Relaxed crystal structures

TlSr2MnO5 (P4/mmm), relaxed in r2SCAN+U:
{"group": "P4/mmm", "cell": {"a": 3.745, "c": 8.82}, "sites": [["Tl", "1a", 0, 0, 0], ["Sr", "2h", 0.5, 0.5, 0.2844], ["Mn", "1b", 0, 0, 0.5], ["O", "1c", 0.5, 0.5, 0], ["O", "2e", 0, 0.5, 0.5], ["O", "2g", 0, 0, 0.2379]]}

LiBaMnO3 (Cmcm), relaxed in r2SCAN+U:
{"group": "Cmcm", "cell": {"a": 5.468, "b": 10.304, "c": 5.435}, "sites": [["Mn", "4c", 0, 0.0375, 0.25], ["O", "4c", 0, 0.2379, 0.25], ["Li", "4c", 0, 0.4256, 0.25], ["Ba", "4c", 0, 0.7213, 0.25], ["O", "8e", 0.2404, 0, 0]]}

RbLiMnO3 (Cmcm), relaxed in r2SCAN+U:
{"group": "Cmcm", "cell": {"a": 5.558, "b": 9.987, "c": 5.419}, "sites": [["Mn", "4c", 0, 0.0434, 0.25], ["O", "4c", 0, 0.2171, 0.25], ["Li", "4c", 0, 0.4222, 0.25], ["Rb", "4c", 0, 0.7266, 0.25], ["O", "8e", 0.2271, 0, 0]]}

LiBaMnO3 (C2/m), relaxed in r2SCAN+U:
{"group": "C2/m", "cell": {"a": 14.15, "b": 5.412, "c": 10.115, "beta": 124.36}, "sites": [["Li", "4i", 0.0008, 0, 0.2504], ["Li", "4i", 0.4927, 0, 0.2396], ["Ba", "4i", 0.2535, 0, 0.1362], ["Ba", "4i", 0.2553, 0, 0.6326], ["Mn", "2a", 0, 0, 0], ["Mn", "2b", 0, 0.5, 0], ["Mn", "2c", 0, 0, 0.5], ["Mn", "2d", 0, 0.5, 0.5], ["O", "4i", 0.3466, 0, 0.4653], ["O", "4i", 0.3523, 0, 0.9784], ["O", "8j", 0.053, 0.2475, 0.6597], ["O", "8j", 0.0565, 0.2472, 0.1603]]}

LiBaMnO3 (Immm), relaxed in r2SCAN+U:
{"group": "Immm", "cell": {"a": 5.359, "b": 12.576, "c": 5.346}, "sites": [["Mn", "2a", 0, 0, 0], ["Mn", "2c", 0.5, 0.5, 0], ["Li", "2d", 0.5, 0, 0.5], ["Li", "2b", 0, 0.5, 0.5], ["O", "4g", 0, 0.2137, 0], ["Ba", "4h", 0, 0.274, 0.5], ["O", "8m", 0.245, 0, 0.2524]]}

KLiMnO3 (C2/m), relaxed in r2SCAN+U:
{"group": "C2/m", "cell": {"a": 10.612, "b": 4.9, "c": 6.316, "beta": 109.93}, "sites": [["Mn", "4e", 0.25, 0.25, 0], ["Li", "4g", 0, 0.2582, 0], ["K", "4i", 0.141, 0, 0.4781], ["O", "4i", 0.3027, 0, 0.2425], ["O", "4i", 0.3453, 0, 0.8737], ["O", "4i", 0.1028, 0, 0.8839]]}

RbLiMnO3 (P-1), relaxed in r2SCAN+U:
{"group": "P-1", "cell": {"a": 5.903, "b": 4.936, "c": 6.617, "alpha": 82.19, "beta": 104.34, "gamma": 65.35}, "sites": [["Mn", "1d", 0.5, 0, 0], ["Mn", "1e", 0.5, 0.5, 0], ["Li", "2i", 0.9907, 0.2669, 0.9749], ["Rb", "2i", 0.2745, 0.8942, 0.4644], ["O", "2i", 0.61, 0.6529, 0.2331], ["O", "2i", 0.6888, 0.6801, 0.8775], ["O", "2i", 0.2105, 0.9117, 0.8935]]}

CsLiMnO3 (Cmcm), relaxed in r2SCAN+U:
{"group": "Cmcm", "cell": {"a": 5.454, "b": 12.592, "c": 4.946}, "sites": [["Mn", "4a", 0, 0, 0], ["Li", "4b", 0, 0.5, 0], ["Cs", "4c", 0, 0.7275, 0.25], ["O", "4c", 0, 0.1161, 0.25], ["O", "8g", 0.2393, 0.9469, 0.25]]}

CsLiMnO3 (Pmma), relaxed in r2SCAN+U:
{"group": "Pmma", "cell": {"a": 4.998, "b": 6.358, "c": 5.575}, "sites": [["Mn", "2a", 0, 0, 0], ["Li", "2e", 0.25, 0, 0.5918], ["Cs", "2f", 0.25, 0.5, 0.2559], ["O", "2e", 0.25, 0, 0.2599], ["O", "4k", 0.25, 0.193, 0.8571]]}
